Relaxed structures from a DFT study of interstitial W in Al5W (P6322)

They can include metastable forms and reference structures, such as a clean host or a free molecule. Learned potentials proposed many of the starting structures, and made any amorphous part.

A periodic cell (Al180W37), relaxed in r2SCAN:
217
Lattice="7.3038 -12.6506 0 -7.3038 -12.6506 0 0 0 -17.6674" pbc="T T T"
Al -1.637 -14.085 -17.664
Al -1.68 -8.428 -17.666
Al 0.798 -4.194 -17.663
Al 2.469 -20.92 -15.701
Al 4.629 -11.205 -15.693
W -4.816 -14.16 -15.555
W -0.03 -22.482 -15.515
W -2.422 -18.294 -15.471
W 2.45 -18.216 -15.492
Al -4.841 -16.911 -15.497
Al 0.009 -16.884 -15.47
Al 4.881 -16.824 -15.479
Al -2.417 -15.512 -15.481
Al 2.434 -15.432 -15.467
W -0.024 -14.057 -15.463
Al -2.468 -12.659 -15.462
Al 2.355 -12.65 -15.487
Al -0.052 -11.237 -15.471
W 2.349 -9.823 -15.496
Al -0.043 -8.421 -15.468
Al -2.423 -6.971 -15.474
Al 2.433 -7.043 -15.472
W 0 -5.603 -15.454
Al 0.007 -2.777 -15.454
Al -2.423 -21.096 -15.433
Al -0.013 -19.71 -15.44
W 4.875 -14 -15.431
Al -7.258 -12.64 -15.422
Al -4.934 -11.303 -15.392
W -2.51 -9.843 -15.423
Al 5.837 -11.384 -13.673
Al -5.321 -9.418 -13.593
Al -3.233 -19.68 -13.264
Al 1.628 -19.54 -13.265
Al -0.82 -18.341 -13.255
Al 4.064 -18.245 -13.256
Al -3.201 -16.912 -13.256
Al 1.654 -16.838 -13.264
Al -0.794 -15.501 -13.253
Al 4.066 -15.459 -13.264
Al -3.125 -14.187 -13.27
Al 1.545 -14.09 -13.25
Al -5.394 -13.094 -13.344
Al 1.563 -11.224 -13.259
Al -0.828 -9.863 -13.251
Al 3.897 -9.795 -13.259
Al 1.594 -8.423 -13.263
Al 1.637 -5.677 -13.255
Al 1.634 -2.962 -13.264
Al -0.689 -21.3 -13.194
Al 6.523 -13.981 -13.186
Al 3.858 -12.787 -13.199
Al -0.803 -12.653 -13.25
Al -3.277 -11.228 -13.197
Al -3.088 -8.317 -13.244
Al -0.789 -6.964 -13.238
Al -0.794 -4.199 -13.245
W 0.667 -23.847 -12.707
W 2.452 -15.441 -11.054
W 4.886 -11.238 -11.099
Al -4.851 -8.414 -11.066
W 0.017 -19.656 -11.028
Al -2.411 -18.297 -11.039
Al 2.454 -18.253 -11.037
Al 0.018 -16.881 -11.041
W -2.401 -15.507 -11.027
Al -4.8 -14.151 -11.021
Al -0.004 -14.068 -11.035
Al 4.866 -14.066 -11.025
Al -2.425 -12.691 -11.037
Al 2.398 -12.635 -10.992
W -4.837 -11.261 -10.956
W -0.012 -11.247 -11.04
Al 2.42 -9.851 -11.039
Al -2.437 -9.817 -11.033
Al -0.005 -8.434 -11.031
Al 4.859 -8.432 -11.043
W -2.412 -7 -11.024
W 2.446 -7.048 -11.049
Al 0.015 -5.622 -11.035
Al 2.462 -4.27 -11.018
Al -2.414 -4.207 -11.029
W 0.023 -2.849 -11.029
Al -0.041 -22.353 -10.879
Al -0.01 -0.141 -10.889
Al 0.829 -21.051 -8.785
Al -1.595 -19.672 -8.823
Al -4.029 -18.31 -8.826
Al 0.837 -18.284 -8.823
Al -1.621 -16.889 -8.827
Al 3.238 -16.858 -8.831
Al -4.015 -15.487 -8.81
Al 0.831 -15.446 -8.835
Al -6.44 -14.117 -8.801
Al -1.603 -14.093 -8.82
Al 3.255 -14.077 -8.824
Al -4.062 -12.679 -8.804
Al 0.771 -12.646 -8.821
Al 5.636 -12.638 -8.813
Al -6.456 -11.22 -8.773
Al -1.643 -11.229 -8.842
Al 3.264 -11.223 -8.842
Al 0.812 -9.863 -8.83
Al 5.673 -9.865 -8.796
Al -4.03 -9.831 -8.802
Al -1.636 -8.426 -8.821
Al 3.227 -8.438 -8.831
Al -4.04 -6.999 -8.828
Al 0.829 -7.018 -8.832
Al -1.599 -5.634 -8.827
Al 0.807 -4.236 -8.822
Al -1.598 -2.794 -8.822
W 0.009 -22.489 -6.605
Al -2.429 -21.078 -6.612
Al 0.003 -19.672 -6.612
W -2.427 -18.277 -6.623
W 2.443 -18.267 -6.621
Al -4.862 -16.877 -6.616
Al 0.009 -16.866 -6.622
Al -2.422 -15.469 -6.617
Al 2.441 -15.461 -6.629
W -4.863 -14.065 -6.623
W 0.007 -14.058 -6.624
W 4.877 -14.054 -6.626
Al -2.424 -12.652 -6.617
Al 2.434 -12.646 -6.626
Al -4.852 -11.243 -6.604
Al -0.005 -11.242 -6.625
Al 4.87 -11.244 -6.621
W -2.425 -9.836 -6.612
W 2.437 -9.842 -6.635
Al -4.855 -8.428 -6.606
Al 0.002 -8.434 -6.622
Al -2.43 -7.023 -6.62
Al 2.439 -7.032 -6.627
W 0.004 -5.625 -6.625
Al -2.432 -4.216 -6.622
Al 0.002 -2.821 -6.615
Al 0.005 -0.009 -6.597
Al -0.79 -21.083 -4.414
Al 1.613 -19.654 -4.417
Al -0.821 -18.287 -4.415
Al 4.048 -18.284 -4.418
Al -3.224 -16.869 -4.419
Al 1.644 -16.859 -4.426
Al -0.82 -15.445 -4.418
Al 4.049 -15.442 -4.42
Al -3.253 -14.075 -4.419
Al 1.609 -14.077 -4.429
Al -5.657 -12.652 -4.413
Al 4.075 -12.652 -4.425
Al -0.789 -12.649 -4.417
Al -3.251 -11.226 -4.404
Al 1.609 -11.223 -4.428
Al 6.479 -11.227 -4.419
Al -5.689 -9.86 -4.414
Al -0.823 -9.855 -4.415
Al 4.041 -9.854 -4.426
Al -3.219 -8.427 -4.413
Al 1.638 -8.427 -4.43
Al -0.821 -7.006 -4.419
Al 4.046 -7.007 -4.42
Al 1.611 -5.641 -4.421
Al -0.791 -4.218 -4.416
Al 1.615 -2.795 -4.42
Al -0.824 -1.425 -4.412
Al -0.008 -22.501 -2.232
Al 2.434 -21.078 -2.229
W 0.002 -19.677 -2.211
Al -2.435 -18.276 -2.218
Al 2.425 -18.246 -2.229
Al 0.001 -16.862 -2.213
Al 4.87 -16.853 -2.216
W -2.432 -15.464 -2.218
W 2.43 -15.451 -2.22
Al -4.873 -14.062 -2.224
Al -0.009 -14.059 -2.212
Al 4.864 -14.047 -2.211
Al -2.436 -12.654 -2.21
Al 2.415 -12.664 -2.249
Al 7.301 -12.65 -2.209
W -4.878 -11.245 -2.204
W -0.01 -11.242 -2.214
W 4.853 -11.244 -2.236
Al -2.441 -9.836 -2.205
Al 2.412 -9.816 -2.24
Al -0.016 -8.421 -2.214
Al 4.856 -8.43 -2.22
W -2.436 -7.017 -2.216
W 2.422 -7.028 -2.22
Al 0.002 -5.616 -2.21
Al 2.429 -4.226 -2.22
W -0.001 -2.812 -2.217
Al 0.758 -21.098 -0.051
Al 3.278 -19.571 -0.074
Al 3.141 -11.215 -0.108
Al 5.675 -9.845 -0.052
Al 0.809 -23.889 0.001
Al -1.62 -19.677 -0.005
Al 0.813 -18.29 -0.004
Al -1.632 -16.887 -0.02
Al 3.224 -16.823 -0.015
Al -4.035 -15.482 -0.041
Al 0.821 -15.439 -0.002
Al 5.693 -15.411 -0.002
Al 3.259 -14.044 -0.011
Al -4.085 -12.663 -0.015
Al 0.749 -12.652 -0.016
Al 5.668 -12.629 -0.009
Al -1.645 -11.225 0.001
Al -4.068 -9.885 -0.005
Al 0.774 -9.841 -0.018
Al 3.215 -8.432 -0.013
Al 0.813 -7.003 -0.001
Al 3.261 -5.658 -0.023
Al -1.596 -5.609 -0.013
Al 0.82 -1.423 -0.021

A periodic cell (Al180W37), relaxed in r2SCAN:
217
Lattice="7.3038 -12.6506 0 -7.3038 -12.6506 0 0 0 -17.6674" pbc="T T T"
Al 3.227 -16.856 -17.659
Al 0.82 -15.434 -17.661
Al -1.615 -14.067 -17.661
Al 3.261 -14.055 -17.66
Al 0.799 -12.639 -17.654
Al 5.665 -12.633 -17.665
Al -4.024 -7.029 -17.647
W 0.003 -22.487 -15.481
Al -0.005 -19.674 -15.488
W -2.436 -18.273 -15.483
W 2.439 -18.274 -15.478
Al -0.003 -16.864 -15.458
Al -2.43 -15.464 -15.467
Al 2.434 -15.46 -15.473
W -4.869 -14.054 -15.471
W 0.001 -14.058 -15.45
W 4.872 -14.052 -15.47
Al -7.299 -12.648 -15.469
Al -2.43 -12.647 -15.458
Al 2.437 -12.649 -15.458
Al -0.003 -11.25 -15.458
Al -4.867 -11.247 -15.47
Al 4.869 -11.24 -15.472
W -2.433 -9.839 -15.474
W 2.435 -9.838 -15.471
Al -4.869 -8.441 -15.468
Al 0.008 -8.438 -15.469
Al 4.868 -8.429 -15.478
Al -2.419 -7.037 -15.476
Al 2.438 -7.024 -15.476
W 0.006 -5.626 -15.477
Al -2.423 -4.215 -15.48
Al 2.435 -4.218 -15.474
Al 0.005 -2.809 -15.474
Al -0.799 -21.098 -13.287
Al -3.251 -19.665 -13.273
Al 1.611 -19.676 -13.298
Al -0.822 -18.287 -13.271
Al -3.228 -16.872 -13.275
Al 1.648 -16.885 -13.274
Al 4.064 -15.453 -13.283
Al -5.686 -15.443 -13.267
Al -3.257 -14.068 -13.27
Al 1.61 -14.079 -13.254
Al -5.661 -12.65 -13.266
Al 4.078 -12.657 -13.268
Al -3.254 -11.235 -13.263
Al 1.611 -11.233 -13.261
Al 6.48 -11.235 -13.277
Al -5.694 -9.863 -13.27
Al -0.818 -9.87 -13.263
Al 4.045 -9.862 -13.272
Al -3.211 -8.447 -13.275
Al 1.652 -8.436 -13.27
Al -0.803 -7.019 -13.271
Al -3.216 -5.647 -13.306
Al 1.62 -5.641 -13.271
Al -0.777 -4.218 -13.278
Al -0.817 -1.422 -13.271
Al -0.805 -15.454 -13.238
Al -0.786 -12.679 -13.231
Al 2.532 -18.298 -11.165
Al -0.011 -22.517 -11.08
W -0.003 -19.73 -11.118
Al -2.433 -18.287 -11.077
W 2.485 -15.488 -11.128
W -2.479 -15.444 -11.099
Al 4.855 -14.057 -11.065
Al -4.881 -14.048 -11.06
Al 2.44 -12.654 -11.075
Al 7.291 -12.658 -11.067
W -4.867 -11.253 -11.06
W 4.87 -11.251 -11.071
Al -2.422 -9.864 -11.061
Al 2.44 -9.848 -11.06
Al 0.012 -8.45 -11.072
Al -4.849 -8.449 -11.092
Al 4.865 -8.446 -11.069
W -2.408 -7.048 -11.076
W 2.432 -7.034 -11.061
Al 0.005 -5.625 -11.07
Al -2.412 -4.214 -11.088
Al 2.424 -4.211 -11.062
W -0.01 -2.804 -11.063
Al 0.042 -16.87 -11.02
Al 0.059 -14.145 -10.958
Al -2.421 -12.669 -11.05
W 0.003 -11.264 -11.046
Al 1.041 -18.43 -9.126
Al -1.838 -16.769 -8.956
Al 0.813 -21.163 -8.912
Al -1.598 -19.647 -8.869
Al 3.2 -16.86 -8.915
Al 5.652 -15.429 -8.868
Al 3.153 -14.095 -8.892
Al -4.089 -12.654 -8.85
Al 5.637 -12.647 -8.861
Al -6.488 -11.252 -8.863
Al 3.245 -11.244 -8.858
Al -4.028 -9.883 -8.867
Al 0.838 -9.865 -8.859
Al 5.682 -9.86 -8.862
Al -1.621 -8.458 -8.864
Al 3.23 -8.427 -8.851
Al -3.983 -7.039 -8.861
Al 0.791 -7.02 -8.863
Al 3.186 -5.659 -8.858
Al -1.611 -5.642 -8.875
Al 0.76 -4.209 -8.858
Al 0.794 -1.416 -8.855
Al -4.1 -15.411 -8.849
Al -1.599 -14.093 -8.822
Al 0.803 -12.71 -8.846
Al -1.588 -11.261 -8.831
W 0.717 -15.646 -8.512
Al -0.345 -17.712 -7.319
W 2.353 -18.212 -6.667
Al 2.675 -15.365 -6.681
Al 7.301 -12.649 -6.652
Al -4.821 -8.457 -6.652
Al -2.429 -7.037 -6.655
Al -2.416 -4.223 -6.662
Al 2.384 -4.202 -6.651
W 0 -22.522 -6.649
Al 0.072 -19.961 -6.6
W -2.614 -18.331 -6.639
Al -2.437 -15.49 -6.627
W -4.898 -14.039 -6.636
W 4.885 -14.032 -6.64
Al -2.465 -12.632 -6.622
Al 2.441 -12.591 -6.623
Al -4.876 -11.246 -6.646
Al 0.002 -11.189 -6.64
Al 4.866 -11.236 -6.642
W -2.443 -9.824 -6.64
W 2.429 -9.826 -6.635
Al -0.008 -8.431 -6.646
Al 4.832 -8.447 -6.635
Al 2.375 -7.051 -6.641
W -0.035 -5.618 -6.641
Al -0.017 -2.8 -6.641
W -0.025 -13.883 -6.547
Al 0.542 -16.192 -5.874
Al -0.796 -18.262 -4.538
Al -3.155 -5.694 -4.457
Al 1.599 -22.498 -4.43
Al -0.821 -21.104 -4.395
Al 1.648 -19.66 -4.407
Al -3.259 -16.854 -4.43
Al 4.153 -15.393 -4.376
Al 1.621 -14.094 -4.388
Al -3.344 -14.018 -4.417
Al -5.69 -12.624 -4.429
Al 4.079 -12.629 -4.411
Al -0.818 -12.534 -4.396
Al -3.281 -11.198 -4.421
Al 1.597 -11.235 -4.423
Al 6.472 -11.224 -4.426
Al 4.035 -9.855 -4.417
Al -0.83 -9.809 -4.412
Al -3.22 -8.436 -4.42
Al 1.642 -8.441 -4.418
Al -0.786 -7.019 -4.419
Al 4.038 -7.022 -4.413
Al 1.628 -5.637 -4.442
Al -0.768 -4.211 -4.421
Al 1.598 -2.783 -4.423
Al -0.8 -1.398 -4.426
Al -1.02 -15.22 -4.297
Al 1.99 -16.964 -4.176
Al -0.005 -25.285 -2.206
Al -0.004 -22.479 -2.216
Al -2.44 -21.069 -2.204
W -0.001 -19.643 -2.246
Al -2.422 -18.25 -2.238
Al 0.009 -16.832 -2.234
W -2.469 -15.445 -2.189
W 2.461 -15.421 -2.167
Al -4.896 -14.049 -2.207
Al 0.016 -14.011 -2.174
Al 4.877 -14.022 -2.194
Al -2.449 -12.637 -2.2
Al 2.442 -12.623 -2.204
W -4.882 -11.232 -2.217
W -0.003 -11.221 -2.201
W 4.874 -11.224 -2.21
Al -2.437 -9.836 -2.209
Al 2.434 -9.829 -2.21
Al -4.87 -8.448 -2.201
Al 0.01 -8.426 -2.197
W -2.423 -7.033 -2.216
W 2.432 -7.019 -2.222
Al 0.006 -5.616 -2.217
Al -2.432 -4.223 -2.195
Al 2.421 -4.207 -2.218
W -0.01 -2.8 -2.217
Al 2.482 -18.339 -2.134
Al 0.822 -23.869 -0.009
Al -1.613 -22.497 -0.008
Al 0.789 -21.066 -0.015
Al -1.612 -19.646 -0.025
Al -4.043 -18.279 -0.022
Al 0.82 -18.276 -0.012
Al -1.639 -16.86 -0.013
Al -4.056 -15.441 0
Al 5.687 -15.435 -0.011
Al -4.081 -12.65 -0.005
Al -1.611 -11.227 0.001
Al 3.259 -11.215 -0.002
Al -4.05 -9.862 -0.004
Al 0.822 -9.854 0.002
Al -1.633 -8.439 -0.01
Al 3.226 -8.423 -0.01
Al 0.829 -7.003 -0.008
Al -1.606 -5.643 -0.007
Al 0.789 -4.21 -0.01
Al 0.813 -1.418 -0.004

A periodic cell (Al180W37), relaxed in r2SCAN:
217
Lattice="7.3038 -12.6506 0 -7.3038 -12.6506 0 0 0 -17.6674" pbc="T T T"
Al 0.814 -21.085 -17.663
Al -1.588 -19.663 -17.661
Al 0.85 -18.291 -17.657
Al -1.618 -16.869 -17.656
Al 3.255 -16.867 -17.664
Al -4.021 -15.444 -17.662
Al 0.852 -15.443 -17.661
Al -1.583 -14.073 -17.662
Al -4.023 -7.006 -17.665
Al 0.811 -4.218 -17.664
Al -1.586 -2.792 -17.664
W 0.026 -22.483 -15.461
Al -2.406 -21.077 -15.464
Al 0.024 -19.668 -15.455
W -2.411 -18.268 -15.456
W 2.462 -18.262 -15.452
Al -4.84 -16.868 -15.475
Al 0.03 -16.857 -15.456
Al 2.472 -15.462 -15.465
Al -2.4 -15.448 -15.456
W -4.839 -14.054 -15.46
W 0.036 -14.051 -15.456
W 4.903 -14.05 -15.454
Al -7.276 -12.65 -15.471
Al -2.412 -12.644 -15.467
Al 2.47 -12.643 -15.483
Al -4.838 -11.236 -15.468
Al 0.023 -11.248 -15.471
Al 4.903 -11.237 -15.475
W -2.412 -9.834 -15.463
W 2.463 -9.845 -15.463
Al -4.849 -8.423 -15.469
Al 0.023 -8.435 -15.478
Al -2.417 -7.02 -15.468
Al 2.471 -7.043 -15.476
W 0.024 -5.621 -15.461
Al -2.399 -4.213 -15.458
Al 0.029 -2.809 -15.451
Al -0.771 -23.854 -13.268
Al -0.767 -21.061 -13.257
Al 1.635 -19.634 -13.254
Al -3.16 -16.84 -13.276
Al -5.659 -15.416 -13.255
Al 4.097 -15.439 -13.252
Al 1.682 -14.065 -13.281
Al -0.769 -12.663 -13.259
Al -5.628 -12.62 -13.278
Al 4.152 -12.631 -13.275
Al -3.226 -11.213 -13.254
Al 1.632 -11.226 -13.276
Al -0.819 -9.855 -13.276
Al -5.664 -9.829 -13.268
Al 4.085 -9.833 -13.266
Al 1.666 -8.459 -13.269
Al -3.223 -8.415 -13.267
Al -0.832 -7.01 -13.276
Al 1.613 -5.713 -13.313
Al -3.224 -19.644 -13.25
Al -0.787 -18.271 -13.244
Al 1.664 -16.85 -13.242
Al -0.79 -15.431 -13.241
Al -3.225 -14.069 -13.245
Al -3.235 -5.621 -13.249
Al -0.743 -4.206 -13.234
Al -0.771 -1.421 -13.242
Al 2.444 -4.378 -11.263
Al 0.033 -22.438 -11.056
Al -2.401 -21.057 -11.053
Al 2.437 -21.043 -11.065
W 2.501 -15.466 -11.056
Al 0.167 -14.04 -11.107
Al -4.841 -13.948 -11.065
Al -7.272 -12.606 -11.065
Al 2.585 -12.627 -11.099
W -4.867 -11.193 -11.06
W -0.006 -11.234 -11.076
W 4.956 -11.202 -11.08
Al 2.482 -9.854 -11.057
Al -2.439 -9.804 -11.054
Al -0.014 -8.43 -11.095
W 2.442 -7.079 -11.054
Al -0.009 -5.669 -11.053
W 0.025 -19.643 -11.041
Al -2.387 -18.245 -11.03
Al 2.453 -18.241 -11.037
Al 0.021 -16.816 -10.991
W -2.429 -15.428 -10.982
Al 4.931 -14.044 -11.044
Al -2.449 -12.623 -11.024
W -2.435 -7.017 -11.049
Al -2.401 -4.218 -11.034
W 0.098 -2.807 -10.97
Al -4.826 -15.7 -9.179
Al -4.037 -18.282 -8.866
Al -0.925 -13.542 -8.919
W 1.135 -12.245 -8.936
Al 3.41 -11.145 -8.875
Al 0.857 -9.693 -8.853
Al 0.77 -23.79 -8.84
Al -1.577 -22.441 -8.842
Al 0.8 -21.034 -8.827
Al -1.592 -19.618 -8.831
Al 3.226 -19.641 -8.838
Al 0.828 -18.253 -8.818
Al -1.629 -16.788 -8.777
Al 3.228 -16.834 -8.818
Al 5.648 -15.418 -8.827
Al 0.926 -15.339 -8.786
Al 3.279 -14.017 -8.813
Al 5.671 -12.605 -8.831
Al -4.21 -12.366 -8.81
Al -1.563 -11.054 -8.836
Al -4.056 -9.749 -8.839
Al -1.64 -8.385 -8.831
Al 3.285 -8.39 -8.826
Al 0.831 -7.011 -8.828
Al -1.713 -5.688 -8.804
Al 0.509 -4.384 -8.797
Al 0.682 -1.291 -8.782
Al -2.978 -14.473 -8.535
Al -4.854 -16.876 -6.686
W -4.84 -14.067 -6.698
Al 0.022 -11.302 -6.684
W 2.446 -9.871 -6.663
Al 0.016 -25.266 -6.575
W 0.006 -22.469 -6.614
Al -2.42 -21.08 -6.61
Al 2.438 -21.063 -6.598
Al 0.009 -19.666 -6.612
W -2.426 -18.294 -6.61
W 2.459 -18.278 -6.616
Al 0.06 -16.87 -6.603
Al 2.482 -15.465 -6.593
W 4.925 -14.065 -6.604
Al 2.468 -12.7 -6.646
Al -2.403 -12.649 -6.626
Al -4.883 -11.195 -6.591
Al 4.896 -11.248 -6.619
W -2.43 -9.846 -6.624
Al -0.002 -8.451 -6.593
Al -2.434 -7.051 -6.601
Al 2.444 -7.035 -6.624
W -0.015 -5.667 -6.59
Al -2.414 -4.22 -6.594
Al 0.025 -2.826 -6.62
W 0.03 -14.122 -6.516
Al -2.342 -15.591 -6.445
Al -0.804 -23.867 -4.401
Al -0.776 -21.077 -4.407
Al -3.243 -19.669 -4.409
Al 1.632 -19.655 -4.399
Al -0.803 -18.29 -4.398
Al -3.232 -16.908 -4.371
Al 1.669 -16.867 -4.4
Al -5.662 -15.455 -4.433
Al 4.086 -15.447 -4.395
Al -3.229 -14.089 -4.413
Al 1.654 -14.077 -4.398
Al -5.624 -12.668 -4.415
Al -0.77 -12.661 -4.406
Al 4.104 -12.651 -4.418
Al 1.627 -11.255 -4.432
Al -3.24 -11.235 -4.411
Al -5.681 -9.85 -4.394
Al -0.801 -9.886 -4.423
Al 4.058 -9.862 -4.42
Al 1.663 -8.453 -4.424
Al -3.209 -8.449 -4.402
Al -0.808 -7.025 -4.398
Al -3.233 -5.647 -4.402
Al 1.634 -5.646 -4.42
Al -0.765 -4.222 -4.404
Al -0.79 -1.431 -4.404
Al -0.769 -15.461 -4.338
Al 0.021 -22.491 -2.201
Al -2.415 -21.09 -2.206
W 0.023 -19.689 -2.195
Al -2.409 -18.284 -2.193
Al 2.461 -18.276 -2.198
Al -4.858 -16.87 -2.198
Al 0.029 -16.885 -2.185
W -2.415 -15.47 -2.184
W 2.463 -15.465 -2.198
Al -4.846 -14.068 -2.213
Al 0.03 -14.053 -2.185
Al 4.898 -14.056 -2.2
Al -7.273 -12.651 -2.202
Al -2.412 -12.661 -2.205
Al 2.464 -12.651 -2.217
W 0.023 -11.253 -2.21
W -4.848 -11.249 -2.204
W 4.898 -11.247 -2.207
Al -2.408 -9.849 -2.206
Al 2.454 -9.849 -2.218
Al -4.845 -8.436 -2.196
Al 0.023 -8.445 -2.208
W -2.41 -7.035 -2.204
W 2.453 -7.034 -2.21
Al 0.026 -5.629 -2.204
Al -2.408 -4.221 -2.2
W 0.025 -2.816 -2.201
Al -1.586 -22.506 -0.003
Al -4.021 -18.293 -0.001
Al -6.454 -14.076 0.001
Al 3.287 -14.072 -0.002
Al -4.054 -12.654 -0.003
Al 5.688 -12.652 -0.002
Al 0.82 -12.65 -0.001
Al -6.454 -11.226 0
Al -1.588 -11.227 -0.005
Al 3.284 -11.227 -0.01
Al -4.019 -9.856 -0.002
Al 0.849 -9.864 -0.008
Al -1.621 -8.435 -0.002
Al 3.25 -8.442 -0.011
Al 0.847 -7.012 -0.004
Al -1.585 -5.641 0
